Relaxed structures from a DFT study of interstitial O near the interface of amorphous HfO2 on amorphous InGaZnO4

They can include metastable forms and reference structures, such as a clean host or a free molecule. Learned potentials proposed many of the starting structures, and made any amorphous part.

A periodic cell (Ga20Hf40In20O161Zn20), relaxed in HSE06:
261
Lattice="11 0 0 0 11 0 0 0 26.3517" pbc="T T T"
O 7.883 1.038 0.034
O 6.062 8.404 0.087
In 1.716 9.324 0.231
O 4.359 5.73 0.436
O 5.176 0.087 0.47
Ga 0.875 4.342 0.725
O 3.429 8.285 0.668
In 9.513 2.162 0.88
O 10.394 5.616 0.88
Zn 5.233 2.027 1.004
O 0.194 7.988 1.112
O 7.66 9.777 1.502
Zn 6.984 7.499 1.584
O 7.191 5.422 1.692
In 4.835 9.568 1.808
O 0.748 10.305 1.841
In 1.888 1.043 1.919
In 9.705 9.565 1.854
Zn 7.272 0.59 2.044
O 0.81 2.866 2.007
O 1.847 5.388 1.973
O 3.658 2.144 2.199
Ga 9.005 5.518 2.223
In 3.638 6.606 2.216
O 6.642 2.424 2.34
O 8.793 7.458 2.295
Ga 0.646 6.777 2.448
O 9.263 0.877 2.632
O 9.252 3.671 2.625
O 5.362 7.758 2.765
O 3.207 10.44 2.821
Zn 2.94 3.769 2.891
Zn 6.201 4.209 2.922
O 1.976 7.833 3.109
O 4.498 4.881 3.446
O 5.863 10.851 3.373
O 10.466 5.937 3.624
Ga 1.626 9.619 3.562
Zn 4.242 0.924 3.704
Zn 8.164 2.455 3.826
In 0.113 3.866 3.79
O 10.314 9.309 3.908
O 1.234 0.613 4.085
O 7.676 6.016 4.521
In 9.13 7.616 4.504
In 10.207 0.388 4.576
O 1.999 4.032 4.583
In 5.81 7.217 4.734
Ga 6.862 10.4 4.821
O 3.7 6.851 4.909
O 6.781 3.306 4.993
O 7.307 8.672 4.959
O 8.193 0.692 5.214
O 10.228 2.641 5.181
O 3.753 1.706 5.383
O 2.065 9.434 5.417
In 3.65 4.854 5.522
Ga 7.271 4.836 5.871
Zn 5.443 2.176 6.048
In 2.034 0.625 6.075
Ga 3.02 8.026 6.099
O 5.991 0.114 6.286
O 5.651 5.639 6.279
O 9.938 7.511 6.444
O 10.977 10.75 6.466
O 4.773 8.496 6.667
Zn 0.415 8.794 6.74
Ga 10.657 3.046 6.93
Ga 7.749 0.992 7.074
O 1.844 7.406 7.345
O 0.089 4.762 7.395
O 8.342 4.912 7.372
Ga 4.895 10.165 7.428
O 3.318 4.468 7.53
O 1.025 1.923 7.592
Ga 9.787 6.093 7.556
O 6.493 2.271 7.67
Zn 5.568 6.992 7.699
O 3.153 10.716 7.676
O 9.209 2.184 7.754
Zn 1.773 5.586 8.05
O 8.473 10.617 8.061
In 10.423 0.379 8.394
O 7.177 7.32 8.686
O 0.635 9.531 8.798
In 7.799 3.481 8.892
O 5.779 10.443 8.973
Zn 2.056 2.258 9.164
Ga 4.225 4.542 9.22
O 4.487 6.442 9.179
Ga 2.408 10.011 9.243
O 10.254 6.653 9.303
In 7.548 9.23 9.253
Zn 5.493 1.355 9.474
O 3.966 2.694 9.573
O 6.124 4.524 9.958
Ga 10.921 8.316 10.012
O 3.652 8.907 9.999
O 2.405 5.368 10.06
O 2.192 0.483 10.263
O 10.165 0.939 10.338
O 7.153 1.999 10.266
In 6.307 6.643 10.534
Ga 3.153 7.122 10.484
O 9.305 9.021 10.534
O 8.978 3.977 10.62
Ga 9.616 5.703 10.768
O 1.381 2.755 10.954
O 1.401 7.881 11.023
O 6.492 8.807 11.076
Ga 4.873 9.769 11.207
O 5.009 0.602 11.322
In 8.39 0.754 11.271
Zn 0.685 0.637 11.538
In 3.412 1.871 11.591
Ga 1.721 4.423 11.606
O 8.169 6.456 11.59
Zn 6.837 3.477 11.651
O 4.522 6.689 11.756
O 0.014 5.226 11.874
O 3.467 3.942 12.208
In 9.918 3.311 12.486
In 8.597 8.466 12.465
O 0.39 9.99 12.564
O 7.962 2.233 12.843
O 4.154 9.265 12.838
Ga 4.462 5.282 12.884
Ga 1.104 8.346 12.918
O 8.255 10.561 12.883
O 6.188 4.573 13.145
O 10.766 1.586 13.17
O 2.651 1.081 13.347
O 10.422 7.525 13.315
O 2.042 6.744 13.442
O 1.103 3.926 13.617
Zn 7.741 5.87 13.735
O 7.292 7.721 13.832
Zn 5.665 8.612 13.831
Zn 10.218 10.73 13.863
O 9.39 4.677 13.98
Hf 0.256 5.788 14.124
Zn 3.326 10.397 14.145
Hf 7.407 1.071 14.465
Hf 1.379 2.124 14.479
O 5.829 10.683 14.492
O 4.3 5.605 14.713
O 1.876 8.89 14.775
O 5.613 2.3 15.098
Hf 3.046 7.229 15.28
O 8.86 10.939 15.295
Hf 5.669 4.275 15.401
O 0.572 0.325 15.516
O 4.772 8.302 15.565
O 8.395 2.419 15.69
O 7.353 5.2 15.675
O 1.675 5.76 15.808
O 2.802 2.695 15.876
O 10.231 6.029 15.913
O 6.041 10.89 15.916
O 0.037 2.792 15.959
O 3.245 10.873 16.058
Hf 9.199 4.293 16.167
Hf 9.885 1.157 16.528
Hf 4.411 1.372 16.555
Hf 1.3 9.756 16.677
O 7.551 7.764 16.966
O 10.815 8.27 17.129
Hf 5.982 8.985 17.102
O 2.423 7.876 17.174
O 5.384 4.284 17.347
Hf 0.621 6.433 17.437
Hf 1.698 3.338 17.522
O 10.866 4.355 17.675
O 10.276 10.584 17.773
O 5.793 1.468 18.047
O 8.319 4.58 17.964
O 5.158 7.426 18.095
Hf 9.021 8.665 18.144
Hf 6.801 6.043 18.179
O 9.266 1.925 18.31
O 3.414 2.292 18.288
O 7.527 10.044 18.307
O 2.136 10.274 18.375
O 2.087 5.141 18.561
O 4.918 9.962 18.614
O 0.953 1.966 18.714
Hf 3.485 8.498 19.055
Hf 5.199 3.217 19.181
Hf 9.8 3.699 19.289
O 10.577 6.179 19.329
O 8.13 7.142 19.286
Hf 9.809 0.386 19.649
Hf 6.253 0.23 19.71
Hf 2.539 0.817 19.713
O 5.844 5.236 19.738
O 1.633 7.764 19.717
O 9.987 9.098 19.917
O 6.805 2.482 20.196
O 4.526 1.264 20.388
Hf 1.349 5.761 20.373
O 8.633 4.704 20.542
O 2.949 9.909 20.642
O 8.119 0.04 20.697
O 0.572 0.18 20.664
O 0.375 4.041 20.727
O 4.221 7.592 20.71
O 9.717 2.14 20.773
O 4.141 3.824 20.808
Hf 9.248 6.594 20.953
Hf 0.787 9.113 21.07
O 2.261 2.019 21.391
O 5.985 9.938 21.467
Hf 4.646 5.71 21.604
Hf 7.473 3.557 21.756
O 0.137 7.034 21.762
Hf 0.38 2.255 21.892
O 7.947 7.816 21.875
O 2.513 5.906 21.99
Hf 4.103 2.324 22.332
O 6.492 5.23 22.299
Hf 4.175 9.212 22.276
Hf 7.905 9.772 22.335
O 10.092 9.576 22.541
O 2.077 8.666 22.622
O 4.01 0.217 22.851
O 6.133 2.419 22.894
O 8.927 5.612 22.869
O 5.09 7.393 23.116
O 4.139 4.285 23.22
O 8.672 2.913 23.257
O 0.603 0.828 23.461
O 0.378 3.401 23.544
Hf 1.522 6.943 23.455
Hf 7.232 6.74 23.575
O 8.501 0.129 23.948
O 7.266 8.783 24.079
O 3.248 2.112 24.304
Hf 9.674 4.414 24.363
Hf 10.378 10.428 24.36
O 3.954 9.265 24.514
O 6.107 0.31 24.576
Hf 7.293 1.988 24.578
O 0.075 6.022 24.594
O 2.947 6.332 24.699
Hf 4.111 0.237 24.875
O 5.885 5.841 24.901
O 0.602 8.636 24.887
Hf 1.19 2.059 25.017
Hf 3.99 4.358 25.182
O 8.484 6.352 25.258
Hf 4.566 7.416 25.333
O 8.234 3.587 25.626
O 5.555 3.077 25.74
Hf 7.267 10.016 25.766
O 10.772 0.806 25.91
Hf 10.147 7.285 25.858
O 9.292 9.255 25.865
O 10.734 3.337 25.951
O 2.247 3.695 26.001
O 2.364 0.385 26.116
Zn 6.84 4.811 26.251

A periodic cell (Ga20Hf40In20O161Zn20), relaxed in HSE06:
261
Lattice="11 0 0 0 11 0 0 0 26.3517" pbc="T T T"
O 7.9 1.067 0.046
O 6.061 8.428 0.091
In 1.719 9.347 0.231
O 4.351 5.754 0.44
O 5.19 0.104 0.478
Ga 0.86 4.354 0.729
O 3.426 8.305 0.672
In 9.546 2.152 0.907
O 10.388 5.628 0.874
Zn 5.232 2.043 1.014
O 0.195 7.998 1.117
O 7.664 9.791 1.507
Zn 6.979 7.502 1.576
O 7.186 5.429 1.687
In 4.839 9.578 1.809
O 0.745 10.313 1.846
In 1.885 1.05 1.925
In 9.704 9.567 1.859
Zn 7.271 0.602 2.049
O 0.78 2.86 2
O 1.84 5.391 1.979
O 3.652 2.15 2.206
Ga 9 5.518 2.212
In 3.631 6.619 2.219
O 8.786 7.458 2.295
O 6.635 2.425 2.36
Ga 0.64 6.783 2.451
O 9.262 0.874 2.65
O 9.244 3.674 2.628
O 5.36 7.761 2.763
O 3.205 10.445 2.82
Zn 2.938 3.784 2.875
Zn 6.206 4.213 2.916
O 1.972 7.836 3.112
O 4.503 4.878 3.441
O 5.858 10.85 3.374
O 10.46 5.935 3.621
Ga 1.628 9.623 3.562
Zn 4.239 0.927 3.708
Zn 8.168 2.45 3.845
In 0.103 3.861 3.798
O 10.311 9.295 3.91
O 1.228 0.604 4.096
O 7.669 5.99 4.523
In 9.119 7.602 4.498
In 10.2 0.368 4.584
O 1.994 4.017 4.568
In 5.805 7.192 4.725
Ga 6.854 10.38 4.815
O 3.694 6.832 4.894
O 6.777 3.275 5.017
O 7.296 8.651 4.955
O 8.186 0.661 5.224
O 10.199 2.62 5.17
O 3.744 1.692 5.395
O 2.071 9.424 5.417
In 3.647 4.832 5.51
Ga 7.259 4.813 5.876
In 2.033 0.599 6.084
Zn 5.439 2.15 6.057
Ga 3.013 8.002 6.086
O 5.979 0.086 6.282
O 5.639 5.616 6.273
O 9.924 7.48 6.438
O 10.971 10.714 6.467
O 4.76 8.469 6.666
Zn 0.407 8.761 6.725
Ga 10.622 2.998 6.927
Ga 7.733 0.942 7.082
O 0.082 4.718 7.338
O 1.831 7.369 7.319
O 8.332 4.865 7.378
Ga 4.893 10.134 7.43
O 3.306 4.444 7.512
Ga 9.781 6.043 7.523
O 0.995 1.883 7.59
O 6.475 2.22 7.694
Zn 5.559 6.968 7.692
O 3.155 10.698 7.694
O 9.188 2.135 7.77
Zn 1.753 5.55 8.021
O 8.466 10.559 8.05
In 10.408 0.322 8.397
O 7.177 7.27 8.665
O 0.64 9.475 8.782
In 7.766 3.444 8.91
O 5.792 10.409 8.964
Zn 2.021 2.226 9.155
Ga 4.198 4.513 9.206
O 4.47 6.417 9.169
O 10.306 6.547 9.27
In 7.549 9.179 9.254
Ga 2.404 9.981 9.251
Zn 5.445 1.323 9.446
O 3.922 2.67 9.557
O 6.093 4.484 9.959
O 2.388 5.339 10.04
Ga 10.942 8.224 9.963
O 3.638 8.889 10.04
O 2.116 0.444 10.263
O 7.075 1.993 10.306
O 10.111 0.813 10.355
In 6.29 6.593 10.513
Ga 3.15 7.09 10.478
O 9.319 8.873 10.494
O 9.049 3.839 10.587
Ga 9.65 5.571 10.708
O 1.356 2.722 10.945
O 1.397 7.84 11.028
O 6.465 8.727 11.041
Ga 4.89 9.746 11.229
O 4.932 0.583 11.258
In 8.356 0.821 11.313
O 8.175 6.293 11.518
Zn 0.637 0.565 11.557
In 3.349 1.836 11.579
Ga 1.705 4.39 11.578
Zn 6.726 3.385 11.704
O 4.505 6.663 11.756
O 0.013 5.171 11.886
O 3.438 3.916 12.206
In 8.693 8.211 12.393
In 9.88 3.266 12.543
O 0.283 9.919 12.58
O 8.24 10.304 12.716
O 7.912 2.138 12.921
Ga 4.42 5.265 12.892
Ga 1.084 8.301 12.918
O 4.252 9.334 12.916
O 10.753 1.536 13.164
O 6.134 4.514 13.165
O 2.618 1.037 13.348
O 10.446 7.434 13.326
O 2.056 6.72 13.45
O 6.98 10.501 13.371
O 1.103 3.88 13.642
Zn 7.713 5.754 13.728
O 7.335 7.604 13.764
Zn 5.793 8.635 13.81
O 9.385 4.642 14.009
Zn 10.244 10.705 13.954
Hf 0.293 5.729 14.151
Zn 3.247 10.35 14.172
Hf 1.377 2.092 14.509
Hf 7.204 1.105 14.724
O 4.28 5.621 14.716
O 1.844 8.882 14.747
O 5.501 2.337 15.163
Hf 3.061 7.266 15.279
O 8.828 10.998 15.268
O 0.534 0.314 15.519
Hf 5.614 4.316 15.46
O 4.802 8.33 15.507
O 7.324 5.205 15.675
O 8.333 2.454 15.787
O 1.695 5.774 15.824
O 2.777 2.633 15.913
O 10.241 6.029 15.914
O 5.941 10.932 15.874
O 0.011 2.793 15.961
O 3.161 10.824 16.081
Hf 9.169 4.323 16.206
Hf 9.858 1.189 16.539
Hf 4.421 1.266 16.622
Hf 1.289 9.77 16.709
O 7.532 7.868 16.952
Hf 5.979 9.152 17.037
O 10.797 8.282 17.143
O 2.424 7.921 17.164
O 5.356 4.414 17.393
Hf 0.615 6.446 17.439
Hf 1.7 3.34 17.543
O 10.864 4.366 17.683
O 10.257 10.616 17.777
O 8.3 4.664 17.983
O 5.832 1.586 18.078
O 5.157 7.564 18.095
Hf 9.004 8.726 18.143
Hf 6.762 6.156 18.192
O 9.269 1.97 18.326
O 3.421 2.311 18.325
O 7.515 10.123 18.324
O 2.089 10.302 18.415
O 4.864 10.124 18.539
O 2.086 5.159 18.566
O 0.952 1.976 18.733
Hf 3.501 8.568 19.051
Hf 5.2 3.293 19.197
Hf 9.793 3.752 19.308
O 10.581 6.203 19.333
O 8.133 7.21 19.285
Hf 6.268 0.318 19.719
Hf 9.823 0.433 19.664
Hf 2.552 0.857 19.744
O 1.654 7.798 19.717
O 5.823 5.342 19.757
O 9.992 9.146 19.923
O 6.809 2.562 20.225
O 4.544 1.321 20.418
Hf 1.359 5.797 20.374
O 8.624 4.762 20.547
O 2.971 9.96 20.65
O 8.129 0.101 20.713
O 0.576 0.221 20.694
O 0.377 4.082 20.738
O 4.233 7.66 20.713
O 9.725 2.19 20.78
O 4.141 3.879 20.822
Hf 9.252 6.642 20.954
Hf 0.794 9.148 21.063
O 2.269 2.063 21.409
O 5.992 9.984 21.456
Hf 4.65 5.772 21.61
Hf 7.493 3.615 21.788
O 0.14 7.075 21.76
Hf 0.384 2.296 21.906
O 7.948 7.852 21.883
O 2.52 5.956 21.99
Hf 4.117 2.374 22.346
O 6.487 5.273 22.314
Hf 4.185 9.257 22.28
Hf 7.907 9.81 22.335
O 10.09 9.605 22.547
O 2.08 8.71 22.621
O 4.022 0.261 22.862
O 6.15 2.47 22.919
O 8.92 5.63 22.87
O 5.089 7.433 23.12
O 4.138 4.325 23.231
O 8.71 2.926 23.256
O 0.603 0.861 23.471
Hf 1.524 6.987 23.456
O 0.398 3.437 23.557
Hf 7.234 6.776 23.586
O 8.508 0.164 23.955
O 7.264 8.824 24.08
O 3.255 2.15 24.319
Hf 9.68 4.442 24.367
Hf 10.383 10.454 24.363
O 3.958 9.301 24.522
O 6.116 0.345 24.587
Hf 7.324 2.009 24.578
O 0.076 6.054 24.589
O 2.94 6.368 24.704
Hf 4.121 0.272 24.883
O 5.884 5.881 24.908
O 0.607 8.664 24.889
Hf 1.196 2.083 25.026
Hf 3.979 4.381 25.191
O 8.486 6.396 25.258
Hf 4.561 7.446 25.335
O 8.218 3.632 25.599
O 5.542 3.112 25.767
Hf 7.268 10.043 25.773
O 10.789 0.816 25.924
Hf 10.151 7.312 25.857
O 9.296 9.28 25.867
O 10.72 3.347 25.952
O 2.237 3.719 26.013
O 2.374 0.408 26.125
Zn 6.812 4.817 26.25

A periodic cell (Ga20Hf40In20O161Zn20, charge -1, net moment 1 μB), relaxed in HSE06:
261
Lattice="11 0 0 0 11 0 0 0 26.3517" pbc="T T T"
O 7.924 1.102 0.041
O 6.06 8.443 0.094
In 1.711 9.362 0.233
O 4.33 5.777 0.442
O 5.199 0.117 0.481
Ga 0.832 4.354 0.725
O 3.42 8.323 0.675
In 9.6 2.115 0.943
O 10.373 5.634 0.872
Zn 5.226 2.057 1.025
O 0.181 8.007 1.118
O 7.674 9.81 1.497
Zn 6.972 7.501 1.577
O 7.184 5.429 1.684
In 4.84 9.588 1.81
In 1.888 1.052 1.937
In 9.701 9.56 1.882
O 0.743 10.319 1.855
Zn 7.274 0.619 2.041
O 0.737 2.842 1.985
O 1.826 5.385 1.975
O 3.644 2.156 2.216
Ga 8.994 5.521 2.222
In 3.627 6.626 2.237
O 8.774 7.463 2.31
O 6.63 2.429 2.376
Ga 0.634 6.785 2.448
O 9.268 0.864 2.67
O 9.236 3.677 2.651
O 5.359 7.77 2.771
O 3.209 10.452 2.827
Zn 2.943 3.799 2.87
Zn 6.221 4.221 2.941
O 1.965 7.842 3.103
O 4.506 4.875 3.436
O 5.862 10.859 3.365
O 10.458 5.939 3.622
Ga 1.63 9.63 3.575
Zn 4.24 0.932 3.726
In 0.096 3.859 3.814
Zn 8.162 2.448 3.87
O 10.312 9.296 3.925
O 1.236 0.609 4.107
O 7.662 5.989 4.537
In 9.119 7.598 4.521
In 10.212 0.37 4.615
O 1.993 4.02 4.555
In 5.798 7.201 4.744
Ga 6.861 10.39 4.806
O 3.678 6.813 4.871
O 7.3 8.66 4.947
O 6.773 3.28 5.037
O 8.191 0.671 5.227
O 10.219 2.62 5.202
O 3.743 1.71 5.407
O 2.082 9.425 5.415
In 3.648 4.817 5.517
Ga 7.263 4.816 5.907
In 2.037 0.608 6.114
Zn 5.447 2.14 6.083
Ga 3 7.983 6.069
O 5.963 0.09 6.253
O 5.629 5.615 6.27
O 9.92 7.478 6.455
O 10.995 10.72 6.488
O 4.764 8.437 6.627
Zn 0.406 8.757 6.771
Ga 10.628 3.008 6.972
Ga 7.763 0.941 7.1
O 1.832 7.353 7.309
O 0.086 4.733 7.362
O 8.343 4.842 7.391
Ga 4.899 10.104 7.395
O 3.312 4.427 7.516
O 1.013 1.894 7.633
Ga 9.768 6.046 7.56
O 6.488 2.188 7.724
Zn 5.528 6.947 7.713
O 3.169 10.672 7.696
O 9.193 2.125 7.784
O 8.504 10.536 8.024
Zn 1.762 5.54 8.055
In 10.426 0.338 8.432
O 7.18 7.225 8.64
O 0.647 9.48 8.796
O 5.845 10.343 8.896
In 7.764 3.435 9.002
Zn 2.035 2.194 9.242
Ga 4.229 4.475 9.199
O 4.442 6.401 9.183
In 7.569 9.134 9.208
O 10.291 6.62 9.285
Ga 2.419 9.98 9.272
Zn 5.491 1.293 9.401
O 3.94 2.646 9.606
O 6.075 4.479 9.873
Ga 10.921 8.281 10.016
O 3.63 8.836 10.026
O 2.365 5.322 10.063
O 2.142 0.428 10.291
O 10.128 0.845 10.38
O 7.09 1.953 10.37
O 9.191 3.894 10.47
In 6.311 6.522 10.503
Ga 3.124 7.054 10.495
O 9.285 8.945 10.512
Ga 9.668 5.635 10.734
O 1.344 2.692 11.008
O 6.491 8.664 11.026
O 4.9 0.437 11.082
O 1.381 7.858 11.054
Ga 4.903 9.632 11.196
In 8.363 0.676 11.335
O 8.185 6.342 11.546
Zn 0.68 0.585 11.597
Ga 1.711 4.358 11.613
In 3.487 1.801 11.689
O 4.511 6.663 11.778
O 0.033 5.196 11.901
Zn 6.525 3 11.994
O 3.455 3.903 12.208
In 9.91 3.243 12.43
In 8.565 8.379 12.434
O 0.231 9.924 12.576
O 8.111 2.154 12.895
Ga 4.44 5.24 12.892
Ga 1.007 8.309 12.942
O 4.312 9.342 12.923
O 8.074 10.423 12.886
O 5.493 1.554 13.047
O 10.751 1.531 13.184
O 6.146 4.511 13.188
O 2.535 0.972 13.328
O 10.364 7.441 13.316
O 2.005 6.73 13.46
O 1.12 3.877 13.647
Zn 7.761 5.733 13.635
O 7.283 7.578 13.795
Zn 5.636 8.353 13.802
Zn 10.043 10.724 13.84
O 9.395 4.607 13.972
Hf 0.243 5.72 14.118
Zn 3.264 10.344 14.168
Hf 1.321 2.062 14.498
Hf 7.165 1.098 14.552
O 4.261 5.622 14.709
O 1.824 8.88 14.749
O 5.533 2.376 15.294
Hf 2.994 7.226 15.286
O 8.722 10.958 15.28
O 0.472 0.304 15.532
Hf 5.635 4.348 15.465
O 4.738 8.276 15.533
O 8.253 2.427 15.701
O 7.343 5.223 15.65
O 1.661 5.735 15.828
O 5.924 10.893 15.758
O 2.741 2.581 15.918
O 10.94 2.78 15.941
O 10.207 6.01 15.901
O 3.144 10.801 16.074
Hf 9.149 4.288 16.161
Hf 9.775 1.159 16.49
Hf 4.424 1.242 16.618
Hf 1.266 9.778 16.677
O 7.509 7.875 16.941
Hf 5.958 9.166 16.998
O 10.765 8.28 17.127
O 2.383 7.901 17.172
O 5.371 4.483 17.41
Hf 0.573 6.436 17.419
Hf 1.683 3.331 17.526
O 10.854 4.359 17.67
O 10.191 10.614 17.77
O 8.291 4.66 17.962
O 5.833 1.598 18.075
O 5.151 7.597 18.108
Hf 8.981 8.741 18.124
Hf 6.748 6.169 18.179
O 9.25 1.979 18.292
O 3.421 2.327 18.321
O 7.465 10.12 18.311
O 2.05 10.304 18.409
O 4.822 10.17 18.478
O 2.072 5.152 18.56
O 0.947 1.98 18.742
Hf 3.482 8.584 19.03
Hf 5.195 3.314 19.183
Hf 9.768 3.758 19.277
O 10.574 6.208 19.324
O 8.131 7.221 19.274
Hf 9.821 0.449 19.642
Hf 6.258 0.33 19.695
Hf 2.544 0.867 19.727
O 1.651 7.806 19.727
O 5.819 5.369 19.768
O 9.982 9.15 19.914
O 6.802 2.587 20.22
O 4.539 1.33 20.414
Hf 1.351 5.798 20.355
O 8.614 4.778 20.532
O 2.97 9.975 20.638
O 8.123 0.109 20.69
O 0.565 0.231 20.692
O 9.719 2.201 20.749
O 0.358 4.095 20.739
O 4.222 7.681 20.706
O 4.141 3.891 20.816
Hf 9.244 6.655 20.937
Hf 0.783 9.157 21.047
O 2.263 2.07 21.404
O 5.986 9.992 21.442
Hf 4.644 5.792 21.598
Hf 7.488 3.639 21.78
O 0.128 7.085 21.755
Hf 0.372 2.309 21.887
O 7.94 7.862 21.878
O 2.513 5.965 21.978
Hf 4.112 2.386 22.336
O 6.474 5.288 22.32
Hf 4.178 9.269 22.267
Hf 7.9 9.82 22.318
O 10.079 9.609 22.542
O 2.072 8.725 22.612
O 4.027 0.275 22.86
O 6.153 2.488 22.921
O 8.902 5.633 22.861
O 5.078 7.449 23.113
O 8.738 2.915 23.211
O 4.127 4.333 23.229
Hf 1.516 6.997 23.438
O 0.592 0.871 23.463
O 0.403 3.444 23.551
Hf 7.22 6.793 23.585
O 8.507 0.18 23.943
O 7.244 8.85 24.068
O 3.243 2.158 24.315
Hf 9.676 4.449 24.338
Hf 10.382 10.456 24.352
Hf 7.355 2.013 24.55
O 3.954 9.319 24.521
O 6.119 0.37 24.594
O 0.068 6.064 24.578
O 2.929 6.387 24.697
Hf 4.124 0.288 24.883
O 5.869 5.907 24.912
O 0.606 8.675 24.887
Hf 1.189 2.089 25.015
Hf 3.958 4.399 25.189
O 8.475 6.447 25.246
Hf 4.547 7.464 25.338
O 8.167 3.687 25.508
O 5.505 3.144 25.794
Hf 10.146 7.324 25.847
O 9.291 9.291 25.85
Hf 7.269 10.058 25.77
O 10.805 0.806 25.923
O 10.684 3.343 25.944
O 2.211 3.733 26.006
O 2.381 0.418 26.132
Zn 6.776 4.817 26.254
